Relaxed structures from a DFT study of the reaction SiH2Cl* → SiHCl* + H* (decomposition of an adsorbed fragment; the group's H moves to a surface Si atom that is three or more bonds from its site, and its Si atom bonds to a surface Si atom that is two bonds from its site) at the two atoms of one dimer (Si-SiH2Cl and Si-Cl) on otherwise clean Si(001)-2×1, with one Ge atom just under the site

They can include metastable forms and reference structures, such as a clean host or a free molecule. Learned potentials proposed many of the starting structures, and made any amorphous part.

A slab (Cl2GeH34Si112), relaxed in r2SCAN+rVV10 with the first 64 atoms held:
149
Lattice="15.3748 0 0 0 15.3748 0 0 0 25" pbc="T T F"
H 1.922 0.789 6
H 5.766 0.789 6
H 9.609 0.789 6
H 13.453 0.789 6
H 1.922 3.055 6
H 5.766 3.055 6
H 9.609 3.055 6
H 13.453 3.055 6
H 1.922 4.633 6
H 5.766 4.633 6
H 9.609 4.633 6
H 13.453 4.633 6
H 1.922 6.899 6
H 5.766 6.899 6
H 9.609 6.899 6
H 13.453 6.899 6
H 1.922 8.476 6
H 5.766 8.476 6
H 9.609 8.476 6
H 13.453 8.476 6
H 1.922 10.742 6
H 5.766 10.742 6
H 9.609 10.742 6
H 13.453 10.742 6
H 1.922 12.32 6
H 5.766 12.32 6
H 9.609 12.32 6
H 13.453 12.32 6
H 1.922 14.586 6
H 5.766 14.586 6
H 9.609 14.586 6
H 13.453 14.586 6
Si 1.922 1.922 6.968
Si 5.766 1.922 6.968
Si 9.609 1.922 6.968
Si 13.453 1.922 6.968
Si 1.922 5.766 6.968
Si 5.766 5.766 6.968
Si 9.609 5.766 6.968
Si 13.453 5.766 6.968
Si 1.922 9.609 6.968
Si 5.766 9.609 6.968
Si 9.609 9.609 6.968
Si 13.453 9.609 6.968
Si 1.922 13.453 6.968
Si 5.766 13.453 6.968
Si 9.609 13.453 6.968
Si 13.453 13.453 6.968
Si 0 1.922 8.327
Si 3.844 1.922 8.327
Si 7.687 1.922 8.327
Si 11.531 1.922 8.327
Si 0 5.766 8.327
Si 3.844 5.766 8.327
Si 7.687 5.766 8.327
Si 11.531 5.766 8.327
Si 0 9.609 8.327
Si 3.844 9.609 8.327
Si 7.687 9.609 8.327
Si 11.531 9.609 8.327
Si 0 13.453 8.327
Si 3.844 13.453 8.327
Si 7.687 13.453 8.327
Si 11.531 13.453 8.327
Si 3.911 0 9.682
Si 7.676 0 9.688
Si 11.598 -0.001 9.682
Si 15.361 0 9.687
Si 3.86 3.842 9.685
Si 7.63 3.845 9.691
Si 11.545 3.842 9.688
Si 15.313 3.842 9.681
Si 3.9 7.688 9.679
Si 7.656 7.686 9.677
Si 11.59 7.687 9.677
Si 15.357 7.687 9.685
Si 3.863 11.532 9.685
Si 7.631 11.53 9.687
Si 11.551 11.534 9.684
Si 15.316 11.533 9.679
Si 1.957 0.001 10.942
Si 9.648 -0.001 10.945
Si 1.89 3.844 10.941
Si 1.949 7.688 10.944
Si 9.627 7.683 10.919
Si 1.894 11.531 10.94
Si 9.59 11.531 10.95
Si 9.585 3.846 10.963
Si 5.797 0.002 11.144
Si 13.483 -0.001 11.144
Si 5.735 3.843 11.143
Si 13.426 3.837 11.138
Si 5.78 7.69 11.139
Si 13.475 7.687 11.135
Si 5.739 11.53 11.143
Si 13.43 11.54 11.134
Si 9.581 9.595 12.242
Si 1.924 1.923 12.269
Si 9.618 1.915 12.285
Si 1.909 5.765 12.27
Si 9.58 5.784 12.261
Si 1.921 9.611 12.271
Si 1.923 13.452 12.267
Si 9.612 13.454 12.281
Si 5.727 5.767 12.541
Si 13.46 5.763 12.54
Si 5.764 9.61 12.55
Si 13.469 9.615 12.531
Si 5.767 1.922 12.556
Si 13.456 1.918 12.555
Si 5.764 13.454 12.55
Si 13.454 13.453 12.557
Si 11.422 9.58 13.742
Si 3.738 1.819 13.808
Si 11.437 1.792 13.822
Si 0.109 2.028 13.806
Si 7.796 2.011 13.814
Si 0.1 5.654 13.809
Ge 7.771 5.715 13.827
Si 11.416 5.795 13.759
Si 3.718 5.877 13.808
Si 3.737 9.501 13.805
Si 0.107 9.721 13.807
Si 7.81 9.672 13.768
Si 0.11 13.345 13.805
Si 7.788 13.352 13.81
Si 3.737 13.56 13.804
Si 11.429 13.571 13.824
Si 0.997 0 14.538
Si 2.846 3.845 14.545
Si 10.499 3.792 14.537
Si 0.984 7.688 14.538
Si 2.853 11.53 14.539
Si 10.491 11.567 14.533
Si 8.684 15.367 14.551
Si 8.326 7.736 15.004
Si 10.728 7.697 14.99
Si 8.279 11.506 15.224
Si 3.22 0 15.264
Si 0.62 3.84 15.27
Si 8.304 3.821 15.269
Si 3.205 7.691 15.268
Si 0.628 11.533 15.269
Si 10.909 15.369 15.29
Cl 11.547 7.706 16.901
H 6.264 8.977 17.025
Si 7.319 7.936 17.114
Cl 6.375 6.165 17.604
H 8.265 8.271 18.203

A slab (Cl2GeH34Si112), relaxed in r2SCAN+rVV10 with the first 64 atoms held:
149
Lattice="15.3748 0 0 0 15.3748 0 0 0 25" pbc="T T F"
H 1.922 0.789 6
H 5.766 0.789 6
H 9.609 0.789 6
H 13.453 0.789 6
H 1.922 3.055 6
H 5.766 3.055 6
H 9.609 3.055 6
H 13.453 3.055 6
H 1.922 4.633 6
H 5.766 4.633 6
H 9.609 4.633 6
H 13.453 4.633 6
H 1.922 6.899 6
H 5.766 6.899 6
H 9.609 6.899 6
H 13.453 6.899 6
H 1.922 8.476 6
H 5.766 8.476 6
H 9.609 8.476 6
H 13.453 8.476 6
H 1.922 10.742 6
H 5.766 10.742 6
H 9.609 10.742 6
H 13.453 10.742 6
H 1.922 12.32 6
H 5.766 12.32 6
H 9.609 12.32 6
H 13.453 12.32 6
H 1.922 14.586 6
H 5.766 14.586 6
H 9.609 14.586 6
H 13.453 14.586 6
Si 1.922 1.922 6.968
Si 5.766 1.922 6.968
Si 9.609 1.922 6.968
Si 13.453 1.922 6.968
Si 1.922 5.766 6.968
Si 5.766 5.766 6.968
Si 9.609 5.766 6.968
Si 13.453 5.766 6.968
Si 1.922 9.609 6.968
Si 5.766 9.609 6.968
Si 9.609 9.609 6.968
Si 13.453 9.609 6.968
Si 1.922 13.453 6.968
Si 5.766 13.453 6.968
Si 9.609 13.453 6.968
Si 13.453 13.453 6.968
Si 0 1.922 8.327
Si 3.844 1.922 8.327
Si 7.687 1.922 8.327
Si 11.531 1.922 8.327
Si 0 5.766 8.327
Si 3.844 5.766 8.327
Si 7.687 5.766 8.327
Si 11.531 5.766 8.327
Si 0 9.609 8.327
Si 3.844 9.609 8.327
Si 7.687 9.609 8.327
Si 11.531 9.609 8.327
Si 0 13.453 8.327
Si 3.844 13.453 8.327
Si 7.687 13.453 8.327
Si 11.531 13.453 8.327
Si 3.862 0.001 9.69
Si 7.623 0.001 9.684
Si 11.544 0.001 9.688
Si 15.312 0 9.682
Si 3.901 3.84 9.677
Si 7.672 3.843 9.686
Si 11.591 3.842 9.685
Si 15.355 3.843 9.684
Si 3.856 7.689 9.683
Si 7.629 7.687 9.68
Si 11.56 7.689 9.678
Si 15.312 7.688 9.682
Si 3.905 11.533 9.679
Si 7.673 11.531 9.687
Si 11.589 11.53 9.687
Si 15.357 11.532 9.684
Si 1.891 0 10.943
Si 9.574 0.004 10.948
Si 1.95 3.843 10.939
Si 1.889 7.688 10.943
Si 9.593 7.688 10.926
Si 1.952 11.532 10.939
Si 9.638 3.843 10.951
Si 9.634 11.526 10.956
Si 13.425 0 11.141
Si 5.786 3.829 11.129
Si 13.481 3.845 11.143
Si 5.737 7.69 11.131
Si 13.431 7.687 11.144
Si 5.791 11.54 11.135
Si 13.481 11.53 11.142
Si 5.741 0.003 11.151
Si 9.665 5.776 12.243
Si 1.923 1.924 12.269
Si 9.613 1.923 12.287
Si 1.914 5.764 12.267
Si 1.92 9.612 12.268
Si 9.643 9.593 12.263
Si 1.923 13.452 12.268
Si 9.612 13.456 12.277
Si 13.455 1.92 12.549
Si 5.715 5.756 12.511
Si 5.747 9.615 12.535
Si 13.456 13.454 12.549
Si 5.772 1.925 12.566
Si 13.451 5.763 12.554
Si 13.453 9.612 12.551
Si 5.769 13.453 12.559
Si 0.107 1.817 13.804
Si 7.801 1.806 13.833
Si 3.737 2.033 13.807
Si 11.436 2.032 13.815
Si 3.723 5.652 13.804
Si 11.42 5.693 13.795
Ge 7.776 5.789 13.753
Si 0.102 5.871 13.804
Si 0.105 9.503 13.805
Si 7.788 9.588 13.755
Si 3.733 9.722 13.805
Si 11.421 9.673 13.796
Si 3.737 13.346 13.805
Si 11.431 13.357 13.809
Si 0.108 13.557 13.805
Si 7.797 13.574 13.818
Si 2.85 0.002 14.533
Si 0.991 3.844 14.542
Si 2.852 7.689 14.534
Si 0.993 11.529 14.543
Si 8.731 11.572 14.537
Si 10.549 0.008 14.554
Si 8.746 3.796 14.594
Si 10.878 7.684 14.946
Si 8.473 7.712 14.998
Si 10.941 11.517 15.238
Si 0.629 0 15.258
Si 3.216 3.843 15.274
Si 10.973 3.86 15.268
Si 0.631 7.686 15.259
Si 3.22 11.534 15.271
Si 8.322 15.371 15.284
Cl 11.589 7.679 16.901
Si 7.555 7.495 17.132
H 6.086 7.711 17.088
Cl 7.882 5.545 17.736
H 8.163 8.396 18.137

A slab (Cl2GeH34Si112), relaxed in r2SCAN+rVV10 with the first 64 atoms held:
149
Lattice="15.3748 0 0 0 15.3748 0 0 0 25" pbc="T T F"
H 1.922 0.789 6
H 5.766 0.789 6
H 9.609 0.789 6
H 13.453 0.789 6
H 1.922 3.055 6
H 5.766 3.055 6
H 9.609 3.055 6
H 13.453 3.055 6
H 1.922 4.633 6
H 5.766 4.633 6
H 9.609 4.633 6
H 13.453 4.633 6
H 1.922 6.899 6
H 5.766 6.899 6
H 9.609 6.899 6
H 13.453 6.899 6
H 1.922 8.476 6
H 5.766 8.476 6
H 9.609 8.476 6
H 13.453 8.476 6
H 1.922 10.742 6
H 5.766 10.742 6
H 9.609 10.742 6
H 13.453 10.742 6
H 1.922 12.32 6
H 5.766 12.32 6
H 9.609 12.32 6
H 13.453 12.32 6
H 1.922 14.586 6
H 5.766 14.586 6
H 9.609 14.586 6
H 13.453 14.586 6
Si 1.922 1.922 6.968
Si 5.766 1.922 6.968
Si 9.609 1.922 6.968
Si 13.453 1.922 6.968
Si 1.922 5.766 6.968
Si 5.766 5.766 6.968
Si 9.609 5.766 6.968
Si 13.453 5.766 6.968
Si 1.922 9.609 6.968
Si 5.766 9.609 6.968
Si 9.609 9.609 6.968
Si 13.453 9.609 6.968
Si 1.922 13.453 6.968
Si 5.766 13.453 6.968
Si 9.609 13.453 6.968
Si 13.453 13.453 6.968
Si 0 1.922 8.327
Si 3.844 1.922 8.327
Si 7.687 1.922 8.327
Si 11.531 1.922 8.327
Si 0 5.766 8.327
Si 3.844 5.766 8.327
Si 7.687 5.766 8.327
Si 11.531 5.766 8.327
Si 0 9.609 8.327
Si 3.844 9.609 8.327
Si 7.687 9.609 8.327
Si 11.531 9.609 8.327
Si 0 13.453 8.327
Si 3.844 13.453 8.327
Si 7.687 13.453 8.327
Si 11.531 13.453 8.327
Si 3.879 0.003 9.702
Si 7.649 0.003 9.706
Si 11.544 0.009 9.698
Si 15.317 0.001 9.679
Si 3.882 3.835 9.664
Si 7.652 3.843 9.67
Si 11.594 3.828 9.672
Si 15.35 3.838 9.685
Si 3.868 7.697 9.679
Si 7.643 7.691 9.684
Si 11.587 7.7 9.656
Si 15.337 7.69 9.669
Si 3.9 11.527 9.686
Si 7.652 11.526 9.691
Si 11.55 11.523 9.71
Si 15.342 11.532 9.692
Si 1.942 3.84 10.941
Si 9.625 3.808 10.9
Si 1.905 7.687 10.94
Si 9.635 7.719 10.899
Si 1.942 11.53 10.942
Si 1.895 15.372 10.94
Si 9.595 0.026 11.004
Si 9.583 11.502 10.999
Si 13.433 0.004 11.137
Si 5.758 3.828 11.102
Si 13.473 3.828 11.141
Si 5.743 7.715 11.132
Si 13.458 7.693 11.109
Si 5.768 0.008 11.177
Si 5.781 11.52 11.156
Si 13.454 11.537 11.151
Si 9.728 5.765 12.104
Si 1.908 1.918 12.267
Si 9.588 1.968 12.343
Si 1.933 5.764 12.264
Si 1.922 9.607 12.269
Si 9.552 9.558 12.336
Si 9.591 13.449 12.3
Si 1.917 13.452 12.269
Si 5.702 5.759 12.454
Si 13.5 5.775 12.503
Si 13.471 9.6 12.534
Si 13.429 1.911 12.566
Si 5.759 1.954 12.58
Si 5.78 9.606 12.6
Si 5.763 13.442 12.568
Si 13.444 13.464 12.558
Ge 7.845 5.777 13.478
Si 11.462 5.755 13.682
Si 0.089 1.801 13.802
Si 11.394 1.894 13.833
Si 3.718 2.036 13.806
Si 3.74 5.655 13.803
Si 0.119 5.877 13.789
Si 0.11 9.489 13.807
Si 11.44 9.562 13.777
Si 3.731 9.719 13.81
Si 3.729 13.341 13.809
Si 7.784 13.353 13.836
Si 0.101 13.561 13.804
Si 11.418 13.562 13.825
Si 7.757 2.06 13.915
Si 7.789 9.607 13.932
Si 2.853 -0.001 14.541
Si 0.971 3.835 14.518
Si 2.857 7.685 14.538
Si 0.977 11.527 14.538
Si 8.673 0.01 14.591
Si 10.505 11.547 14.564
Si 10.792 7.62 14.936
Si 10.861 3.893 14.973
Si 8.466 4.074 15.038
Si 8.402 7.529 15.006
Si 10.892 0.028 15.225
Si 3.184 3.846 15.256
Si 0.632 7.676 15.27
Si 3.198 11.529 15.268
Si 8.304 11.52 15.264
Si 0.628 15.371 15.264
H 11.416 3.975 16.356
Si 7.85 5.812 16.609
Cl 5.796 5.836 16.897
Cl 11.584 7.55 16.862
H 8.449 5.813 17.972

A slab (Cl2GeH34Si112), relaxed in r2SCAN+rVV10 with the first 64 atoms held:
149
Lattice="15.3748 0 0 0 15.3748 0 0 0 25" pbc="T T F"
H 1.922 0.789 6
H 5.766 0.789 6
H 9.609 0.789 6
H 13.453 0.789 6
H 1.922 3.055 6
H 5.766 3.055 6
H 9.609 3.055 6
H 13.453 3.055 6
H 1.922 4.633 6
H 5.766 4.633 6
H 9.609 4.633 6
H 13.453 4.633 6
H 1.922 6.899 6
H 5.766 6.899 6
H 9.609 6.899 6
H 13.453 6.899 6
H 1.922 8.476 6
H 5.766 8.476 6
H 9.609 8.476 6
H 13.453 8.476 6
H 1.922 10.742 6
H 5.766 10.742 6
H 9.609 10.742 6
H 13.453 10.742 6
H 1.922 12.32 6
H 5.766 12.32 6
H 9.609 12.32 6
H 13.453 12.32 6
H 1.922 14.586 6
H 5.766 14.586 6
H 9.609 14.586 6
H 13.453 14.586 6
Si 1.922 1.922 6.968
Si 5.766 1.922 6.968
Si 9.609 1.922 6.968
Si 13.453 1.922 6.968
Si 1.922 5.766 6.968
Si 5.766 5.766 6.968
Si 9.609 5.766 6.968
Si 13.453 5.766 6.968
Si 1.922 9.609 6.968
Si 5.766 9.609 6.968
Si 9.609 9.609 6.968
Si 13.453 9.609 6.968
Si 1.922 13.453 6.968
Si 5.766 13.453 6.968
Si 9.609 13.453 6.968
Si 13.453 13.453 6.968
Si 0 1.922 8.327
Si 3.844 1.922 8.327
Si 7.687 1.922 8.327
Si 11.531 1.922 8.327
Si 0 5.766 8.327
Si 3.844 5.766 8.327
Si 7.687 5.766 8.327
Si 11.531 5.766 8.327
Si 0 9.609 8.327
Si 3.844 9.609 8.327
Si 7.687 9.609 8.327
Si 11.531 9.609 8.327
Si 0 13.453 8.327
Si 3.844 13.453 8.327
Si 7.687 13.453 8.327
Si 11.531 13.453 8.327
Si 3.87 0.004 9.697
Si 7.63 0.005 9.698
Si 11.525 0.007 9.703
Si 15.308 -0.001 9.681
Si 3.895 3.834 9.669
Si 7.664 3.84 9.676
Si 11.607 3.831 9.665
Si 15.364 3.84 9.679
Si 3.855 7.696 9.675
Si 7.633 7.689 9.678
Si 11.575 7.703 9.663
Si 15.323 7.692 9.675
Si 3.908 11.528 9.689
Si 7.671 11.528 9.696
Si 11.568 11.522 9.706
Si 15.349 11.531 9.69
Si 1.952 3.839 10.941
Si 9.649 3.811 10.899
Si 1.895 7.687 10.941
Si 9.612 7.724 10.9
Si 1.948 11.53 10.941
Si 1.89 15.372 10.938
Si 9.564 0.031 11.002
Si 9.612 11.508 11
Si 5.771 3.817 11.115
Si 13.488 3.837 11.126
Si 5.731 7.703 11.117
Si 13.443 7.704 11.126
Si 13.417 15.368 11.139
Si 5.751 0.014 11.172
Si 5.798 11.527 11.159
Si 13.468 11.529 11.153
Si 9.728 5.768 12.102
Si 1.913 1.916 12.267
Si 9.546 1.973 12.34
Si 1.933 5.762 12.265
Si 1.917 9.608 12.269
Si 9.594 9.566 12.339
Si 1.92 13.452 12.267
Si 9.593 13.457 12.3
Si 13.455 1.917 12.539
Si 5.703 5.758 12.453
Si 13.501 5.771 12.503
Si 5.778 1.942 12.601
Si 5.761 9.595 12.575
Si 13.443 9.609 12.566
Si 5.763 13.454 12.567
Si 13.443 13.453 12.562
Ge 7.846 5.759 13.477
Si 11.461 5.766 13.68
Si 0.097 1.801 13.802
Si 3.723 2.03 13.806
Si 11.425 1.984 13.79
Si 3.742 5.653 13.803
Si 0.119 5.876 13.79
Si 0.104 9.494 13.808
Si 3.727 9.715 13.808
Si 11.407 9.661 13.827
Si 3.73 13.346 13.81
Si 11.414 13.353 13.829
Si 0.105 13.556 13.803
Si 7.782 13.558 13.837
Si 7.786 1.948 13.94
Si 7.758 9.497 13.904
Si 2.844 0 14.544
Si 0.976 3.836 14.518
Si 2.855 7.681 14.538
Si 0.989 11.525 14.539
Si 8.687 11.535 14.592
Si 10.496 15.368 14.569
Si 10.855 7.653 14.927
Si 10.804 3.923 14.98
Si 8.407 4.029 15.029
Si 8.463 7.486 15.014
Si 10.904 11.512 15.242
Si 8.291 0.023 15.261
Si 3.188 3.842 15.253
Si 0.631 7.679 15.267
Si 3.212 11.53 15.269
Si 0.618 15.367 15.269
H 11.392 3.957 16.349
Si 7.85 5.785 16.606
Cl 5.796 5.876 16.886
Cl 11.626 7.529 16.86
H 8.442 5.783 17.972

A slab (Cl2GeH34Si112), relaxed in r2SCAN+rVV10 with the first 64 atoms held:
149
Lattice="15.3748 0 0 0 15.3748 0 0 0 25" pbc="T T F"
H 1.922 0.789 6
H 5.766 0.789 6
H 9.609 0.789 6
H 13.453 0.789 6
H 1.922 3.055 6
H 5.766 3.055 6
H 9.609 3.055 6
H 13.453 3.055 6
H 1.922 4.633 6
H 5.766 4.633 6
H 9.609 4.633 6
H 13.453 4.633 6
H 1.922 6.899 6
H 5.766 6.899 6
H 9.609 6.899 6
H 13.453 6.899 6
H 1.922 8.476 6
H 5.766 8.476 6
H 9.609 8.476 6
H 13.453 8.476 6
H 1.922 10.742 6
H 5.766 10.742 6
H 9.609 10.742 6
H 13.453 10.742 6
H 1.922 12.32 6
H 5.766 12.32 6
H 9.609 12.32 6
H 13.453 12.32 6
H 1.922 14.586 6
H 5.766 14.586 6
H 9.609 14.586 6
H 13.453 14.586 6
Si 1.922 1.922 6.968
Si 5.766 1.922 6.968
Si 9.609 1.922 6.968
Si 13.453 1.922 6.968
Si 1.922 5.766 6.968
Si 5.766 5.766 6.968
Si 9.609 5.766 6.968
Si 13.453 5.766 6.968
Si 1.922 9.609 6.968
Si 5.766 9.609 6.968
Si 9.609 9.609 6.968
Si 13.453 9.609 6.968
Si 1.922 13.453 6.968
Si 5.766 13.453 6.968
Si 9.609 13.453 6.968
Si 13.453 13.453 6.968
Si 0 1.922 8.327
Si 3.844 1.922 8.327
Si 7.687 1.922 8.327
Si 11.531 1.922 8.327
Si 0 5.766 8.327
Si 3.844 5.766 8.327
Si 7.687 5.766 8.327
Si 11.531 5.766 8.327
Si 0 9.609 8.327
Si 3.844 9.609 8.327
Si 7.687 9.609 8.327
Si 11.531 9.609 8.327
Si 0 13.453 8.327
Si 3.844 13.453 8.327
Si 7.687 13.453 8.327
Si 11.531 13.453 8.327
Si 3.876 -0.001 9.693
Si 15.318 0.003 9.679
Si 3.906 3.845 9.687
Si 7.673 3.845 9.701
Si 15.345 3.844 9.692
Si 11.564 3.85 9.707
Si 3.857 7.681 9.673
Si 7.636 7.685 9.679
Si 11.57 7.677 9.668
Si 15.327 7.683 9.671
Si 3.894 11.539 9.666
Si 7.659 11.535 9.67
Si 11.6 11.542 9.667
Si 15.367 11.535 9.677
Si 7.645 15.366 9.705
Si 11.53 15.366 9.707
Si 1.898 0.007 10.938
Si 1.947 3.844 10.94
Si 9.613 7.624 10.916
Si 1.897 7.685 10.939
Si 1.953 11.535 10.941
Si 9.639 11.553 10.902
Si 9.615 3.849 11.008
Si 9.583 15.356 11.027
Si 13.43 0.023 11.133
Si 5.73 7.664 11.114
Si 13.449 7.666 11.118
Si 13.487 11.545 11.118
Si 5.77 11.555 11.111
Si 5.754 0.006 11.165
Si 5.79 3.843 11.154
Si 13.464 3.851 11.155
Si 9.67 9.596 12.115
Si 1.92 1.924 12.271
Si 9.583 1.92 12.347
Si 1.904 5.766 12.27
Si 9.592 5.784 12.341
Si 1.939 9.61 12.261
Si 1.925 13.459 12.263
Si 9.539 13.38 12.356
Si 5.721 9.611 12.452
Si 13.528 9.608 12.481
Si 13.494 13.468 12.522
Si 5.781 1.93 12.581
Si 13.439 1.928 12.567
Si 5.74 5.771 12.559
Si 13.429 5.774 12.568
Si 5.76 13.446 12.568
Si 7.822 9.609 13.488
Si 11.489 9.567 13.651
Si 0.102 1.822 13.802
Si 3.737 2.036 13.807
Si 3.719 5.653 13.799
Si 11.398 5.714 13.823
Si 0.091 5.881 13.806
Si 0.131 9.5 13.797
Si 3.753 9.714 13.796
Si 3.73 13.352 13.803
Si 11.491 13.511 13.81
Si 0.121 13.575 13.809
Si 7.797 1.897 13.857
Si 11.428 2.082 13.851
Ge 7.752 5.79 13.92
Si 7.743 13.475 13.908
Si 2.852 0.009 14.543
Si 0.98 3.853 14.542
Si 2.854 7.687 14.529
Si 0.996 11.536 14.531
Si 10.613 11.515 14.527
Si 10.468 0.085 14.578
Si 10.81 7.724 14.936
Si 8.417 7.898 14.984
Si 8.298 11.386 14.968
Si 8.471 3.811 15.093
Si 8.251 0.002 15.223
Si 0.627 0.014 15.27
Si 3.203 3.847 15.266
Si 10.887 3.892 15.259
Si 0.632 7.692 15.266
Si 3.22 11.53 15.254
H 6.185 9.632 16.347
H 7.859 3.794 16.453
Si 7.674 9.612 16.463
Cl 11.586 7.873 16.86
Cl 8.147 9.666 18.467

A slab (Cl2GeH34Si112), relaxed in r2SCAN+rVV10 with the first 64 atoms held:
149
Lattice="15.3748 0 0 0 15.3748 0 0 0 25" pbc="T T F"
H 1.922 0.789 6
H 5.766 0.789 6
H 9.609 0.789 6
H 13.453 0.789 6
H 1.922 3.055 6
H 5.766 3.055 6
H 9.609 3.055 6
H 13.453 3.055 6
H 1.922 4.633 6
H 5.766 4.633 6
H 9.609 4.633 6
H 13.453 4.633 6
H 1.922 6.899 6
H 5.766 6.899 6
H 9.609 6.899 6
H 13.453 6.899 6
H 1.922 8.476 6
H 5.766 8.476 6
H 9.609 8.476 6
H 13.453 8.476 6
H 1.922 10.742 6
H 5.766 10.742 6
H 9.609 10.742 6
H 13.453 10.742 6
H 1.922 12.32 6
H 5.766 12.32 6
H 9.609 12.32 6
H 13.453 12.32 6
H 1.922 14.586 6
H 5.766 14.586 6
H 9.609 14.586 6
H 13.453 14.586 6
Si 1.922 1.922 6.968
Si 5.766 1.922 6.968
Si 9.609 1.922 6.968
Si 13.453 1.922 6.968
Si 1.922 5.766 6.968
Si 5.766 5.766 6.968
Si 9.609 5.766 6.968
Si 13.453 5.766 6.968
Si 1.922 9.609 6.968
Si 5.766 9.609 6.968
Si 9.609 9.609 6.968
Si 13.453 9.609 6.968
Si 1.922 13.453 6.968
Si 5.766 13.453 6.968
Si 9.609 13.453 6.968
Si 13.453 13.453 6.968
Si 0 1.922 8.327
Si 3.844 1.922 8.327
Si 7.687 1.922 8.327
Si 11.531 1.922 8.327
Si 0 5.766 8.327
Si 3.844 5.766 8.327
Si 7.687 5.766 8.327
Si 11.531 5.766 8.327
Si 0 9.609 8.327
Si 3.844 9.609 8.327
Si 7.687 9.609 8.327
Si 11.531 9.609 8.327
Si 0 13.453 8.327
Si 3.844 13.453 8.327
Si 7.687 13.453 8.327
Si 11.531 13.453 8.327
Si 15.314 -0.001 9.678
Si 3.902 3.844 9.685
Si 7.664 3.847 9.692
Si 15.346 3.844 9.688
Si 11.562 3.851 9.702
Si 3.858 7.682 9.673
Si 7.639 7.683 9.682
Si 11.57 7.675 9.669
Si 15.326 7.685 9.673
Si 3.9 11.539 9.669
Si 7.67 11.535 9.678
Si 11.603 11.541 9.669
Si 15.365 11.534 9.682
Si 3.873 15.372 9.695
Si 7.637 15.372 9.701
Si 11.525 15.368 9.705
Si 1.893 0.001 10.938
Si 1.943 3.843 10.94
Si 1.898 7.689 10.939
Si 9.616 7.651 10.922
Si 1.957 11.534 10.941
Si 9.65 11.56 10.915
Si 9.606 3.868 10.99
Si 9.57 15.359 11.015
Si 13.462 3.849 11.146
Si 5.732 7.672 11.114
Si 13.447 7.68 11.12
Si 13.487 11.537 11.129
Si 5.778 11.553 11.115
Si 13.425 15.373 11.131
Si 5.785 3.841 11.15
Si 5.751 15.368 11.167
Si 9.704 9.607 12.137
Si 1.917 1.921 12.266
Si 9.565 1.939 12.304
Si 1.903 5.766 12.264
Si 9.576 5.793 12.331
Si 1.943 9.61 12.267
Si 9.55 13.409 12.346
Si 1.919 13.456 12.267
Si 13.459 1.915 12.541
Si 5.727 5.773 12.55
Si 5.739 9.612 12.463
Si 13.505 9.606 12.51
Si 13.465 13.455 12.543
Si 5.768 1.922 12.57
Si 13.449 5.775 12.552
Si 5.775 13.438 12.584
Si 7.848 9.617 13.49
Si 11.467 9.607 13.697
Si 0.104 1.812 13.803
Si 7.79 1.872 13.836
Si 3.73 2.029 13.803
Si 11.431 1.966 13.788
Si 3.712 5.655 13.795
Si 11.414 5.777 13.795
Si 0.098 5.882 13.807
Si 0.128 9.501 13.796
Si 3.763 9.717 13.8
Si 3.732 13.345 13.804
Si 11.439 13.397 13.804
Si 0.109 13.563 13.808
Ge 7.734 5.823 13.914
Si 7.773 13.434 13.918
Si 2.848 -0.001 14.541
Si 0.979 3.847 14.536
Si 2.857 7.693 14.53
Si 0.999 11.532 14.535
Si 10.471 15.366 14.572
Si 10.762 11.461 14.925
Si 10.762 3.861 14.985
Si 10.805 7.743 14.951
Si 8.409 7.909 15.004
Si 8.378 11.36 14.981
Si 8.369 3.808 15.066
Si 8.265 15.365 15.216
Si 0.623 0.002 15.269
Si 3.201 3.843 15.26
Si 0.635 7.695 15.266
Si 3.223 11.528 15.26
H 6.13 9.617 16.286
H 7.886 3.784 16.475
Si 7.614 9.634 16.454
Cl 11.587 7.804 16.877
Cl 8.005 9.653 18.479
